Relaxed surfaces of Ga2SiTe (I-42d)

Miller indices refer to the conventional cell with roughly a = 6.0 Å, c = 12.0 Å. A slab's termination, or an adsorbate's site, needn't be the most stable one. Unless it was free, the lattice is the bulk crystal's, which may come from another functional.

A (110) slab (12 Ga, 6 Si and 6 Te atoms), relaxed in r2SCAN+rVV10:
24
Lattice="7.2118 0 0 -2.4127 6.7963 0 0 0 25.0739" pbc="T T F"
Si 2.584 3.407 6.927
Te 4.765 6.746 7.237
Ga 0.547 2.493 7.725
Ga 2.374 5.581 7.911
Ga 3.403 2.427 8.996
Si 3.496 0.064 9.441
Te 5.92 3.446 9.421
Ga -1.208 6.17 9.587
Ga 2.416 6.202 11.344
Te 2.343 3.46 11.422
Si 7.132 0.053 11.489
Ga -0.167 2.433 11.728
Ga -1.373 5.831 13.346
Si 5.926 3.452 13.584
Te 3.549 0.061 13.652
Ga 3.622 2.804 13.73
Ga -0.002 2.772 15.487
Si 2.289 3.462 15.633
Te 7.126 0.048 15.653
Ga 2.197 5.826 16.078
Ga 3.581 2.183 17.163
Ga -0.66 5.891 17.349
Te 5.972 3.348 17.837
Si 3.791 0.009 18.147

A (101) slab (24 Ga, 12 Si and 12 Te atoms), relaxed in r2SCAN+rVV10:
48
Lattice="5.8831 0 0 0 13.1694 0 0 0 30.0503" pbc="T T F"
Te 3.091 7.8 7.571
Te 5.154 2.663 7.931
Ga 2.097 10.259 7.975
Ga 3.902 11.861 8.75
Ga 1.954 5.793 8.903
Si 5.84 10.496 9.024
Si 3.197 3.726 9.228
Ga 1.408 2.118 9.629
Ga 4.812 8.399 9.584
Si 2.727 0.108 10.254
Si 0.146 6.474 10.396
Ga 1.342 11.372 10.827
Ga 4.512 4.701 10.974
Te 2.976 9.213 11.65
Te 0.042 2.627 11.899
Ga 3.994 0.723 12.238
Ga 1.204 7.293 12.399
Te 5.776 11.88 13.031
Te 2.966 5.316 13.106
Ga 4.362 9.726 13.933
Ga 1.541 3.215 14.085
Si 2.948 1.303 14.313
Si 5.866 7.923 14.379
Ga 1.751 12.506 14.966
Ga 4.693 5.955 15.084
Si 0.007 3.989 15.737
Si 2.925 10.538 15.671
Ga 4.483 2.078 15.965
Ga 1.421 8.735 16.117
Te 0.025 13.146 16.945
Te 2.834 6.582 17.019
Ga 4.146 11.168 17.651
Ga 1.052 4.569 17.813
Te 2.983 2.665 18.151
Te 0.034 9.248 18.401
Ga 1.57 0.591 19.076
Ga 4.284 7.089 19.223
Si 3.088 11.988 19.654
Si 5.668 5.184 19.796
Ga 4.349 3.174 20.421
Ga 1.871 10.063 20.466
Si 0.256 1.566 20.822
Si 2.899 7.965 21.026
Ga 4.896 12.669 21.148
Ga 0.96 6.601 21.3
Te 2.212 2.629 22.12
Ga 5.039 8.203 22.076
Te 0.15 10.662 22.48

A (102) slab (20 Ga, 10 Si and 10 Te atoms), relaxed in r2SCAN+rVV10:
40
Lattice="5.8831 0 0 0 16.6513 0 0 0 22.9998" pbc="T T F"
Si 3.042 10.51 6.943
Si 3.223 6.304 6.989
Te 2.977 2.083 7.24
Te 2.912 14.568 7.21
Ga 2.129 8.401 7.593
Ga 1.879 4.503 7.73
Ga 1.661 12.196 7.895
Ga 1.557 16.646 8.001
Ga 4.261 10.623 9.018
Ga 3.946 6.315 9.313
Te 5.793 8.35 9.28
Si 5.734 12.479 9.405
Ga 4.54 14.54 9.392
Te 5.753 4.163 9.466
Si 5.682 16.631 9.552
Ga 4.278 1.901 9.665
Ga 1.332 0.171 11.42
Si 2.82 6.267 11.439
Ga 1.677 4.166 11.5
Te 2.84 10.419 11.463
Ga 1.041 12.491 11.5
Te 2.84 14.563 11.537
Si 2.82 2.064 11.561
Ga 1.332 8.161 11.58
Ga 4.278 6.43 13.335
Si 5.682 8.352 13.448
Te 5.753 4.168 13.534
Ga 4.54 10.443 13.608
Si 5.734 12.504 13.595
Ga 3.946 2.016 13.687
Te 5.793 16.632 13.72
Ga 4.261 14.36 13.982
Ga 1.557 8.337 14.999
Ga 1.661 12.787 15.105
Ga 1.879 3.828 15.269
Ga 2.129 16.582 15.407
Te 2.977 6.249 15.76
Te 2.912 10.414 15.79
Si 3.223 2.027 16.011
Si 3.042 14.473 16.057

A (112) slab (16 Ga, 8 Si and 8 Te atoms), relaxed in r2SCAN+rVV10 with the first 12 atoms held:
32
Lattice="7.2118 0 0 0 8.32 0 0 0 27.8526" pbc="T T F"
Si 2.413 0 11.547
Si 6.019 2.08 11.547
Te 2.413 4.16 11.547
Te 6.019 6.24 11.547
Ga 6.141 2.287 13.926
Ga 2.535 8.113 13.926
Ga 2.297 4.367 14.264
Ga 5.903 6.033 14.264
Te 0.013 0 14.945
Te 3.619 2.08 14.945
Si 0.013 4.16 14.945
Si 3.619 6.24 14.945
Ga 3.696 2.207 8.003
Ga 0.142 4.425 8.018
Ga 3.381 6.058 8.023
Si 1.085 6.589 7.997
Te 1.112 1.943 8.056
Si 4.926 4.225 8.136
Te 4.975 8.252 8.125
Ga 1.327 6.485 10.417
Ga 4.928 3.971 10.575
Ga 4.695 0.198 10.849
Ga 1.095 1.873 10.842
Ga 3.714 6.415 17.3
Ga 0.037 4.077 17.367
Ga 3.605 1.821 17.729
Ga 7.05 0.038 17.759
Si 1.193 2.035 17.838
Te 4.806 4.164 18.476
Te 1.262 6.196 18.506
Si 4.789 8.215 18.53
Ga 3.907 6.605 20.399

A (211) slab (16 Ga, 8 Si and 8 Te atoms), relaxed in r2SCAN+rVV10 with the first 13 atoms held:
32
Lattice="7.2118 0 0 0.0131 11.0105 0 0 0 23.9546" pbc="T T F"
Ga 0.129 6.844 10.146
Te 1.206 2.36 10.34
Ga 5.896 3.225 10.916
Te 0.013 9.439 10.982
Ga 4.703 10.46 11.175
Si 6.019 5.507 11.624
Ga 3.735 6.215 11.689
Si 4.812 1.575 12.266
Ga 2.529 2.126 12.714
Te 3.619 8.653 12.907
Te 2.413 4.721 13.549
Ga 1.097 9.518 13.484
Ga 7.102 5.742 13.743
Si 7.039 10.309 6.989
Te 6.272 7.773 7.679
Ga 5.167 0.422 7.984
Te 5.073 3.119 8.236
Ga 3.849 8.047 8.641
Ga 1.124 10.875 8.986
Si 3.439 10.31 9.101
Ga 2.835 4.07 9.155
Si 2.456 6.359 9.614
Si 1.222 0.822 14.27
Ga 6.129 1.529 14.306
Si 7.101 7.901 14.839
Te 6.239 3.921 15.546
Ga 4.749 8.298 15.502
Ga 2.866 1.815 15.834
Ga 3.632 4.405 16.028
Te 4.862 0.035 16.247
Ga 1.687 7.306 16.248
Si 3.716 6.676 17.159
